Relaxed crystal structures

Rh2Sb (Fm-3m), relaxed in r2SCAN:
{"group": "Fm-3m", "cell": {"a": 5.997}, "sites": [["Rh", "8c", 0.25, 0.25, 0.25], ["Sb", "4a", 0, 0, 0]]}

Rh2Ge (Fm-3m), relaxed in r2SCAN:
{"group": "Fm-3m", "cell": {"a": 5.713}, "sites": [["Rh", "8c", 0.25, 0.25, 0.25], ["Ge", "4a", 0, 0, 0]]}

Pt2Al (Fm-3m), relaxed in r2SCAN:
{"group": "Fm-3m", "cell": {"a": 5.784}, "sites": [["Pt", "8c", 0.25, 0.25, 0.25], ["Al", "4a", 0, 0, 0]]}

Pd2Al (Fm-3m), relaxed in PBEsol:
{"group": "Fm-3m", "cell": {"a": 5.746}, "sites": [["Pd", "8c", 0.25, 0.25, 0.25], ["Al", "4a", 0, 0, 0]]}

Pt2Ga (Fm-3m), relaxed in r2SCAN:
{"group": "Fm-3m", "cell": {"a": 5.826}, "sites": [["Pt", "8c", 0.25, 0.25, 0.25], ["Ga", "4a", 0, 0, 0]]}

Li2Au (Fm-3m), relaxed in PBEsol:
{"group": "Fm-3m", "cell": {"a": 6.071}, "sites": [["Li", "8c", 0.25, 0.25, 0.25], ["Au", "4a", 0, 0, 0]]}

Ir2As (Fm-3m), relaxed in r2SCAN:
{"group": "Fm-3m", "cell": {"a": 5.73}, "sites": [["Ir", "8c", 0.25, 0.25, 0.25], ["As", "4a", 0, 0, 0]]}

Ni2Al (Fm-3m), relaxed in PBEsol:
{"group": "Fm-3m", "cell": {"a": 5.394}, "sites": [["Ni", "8c", 0.25, 0.25, 0.25], ["Al", "4a", 0, 0, 0]]}
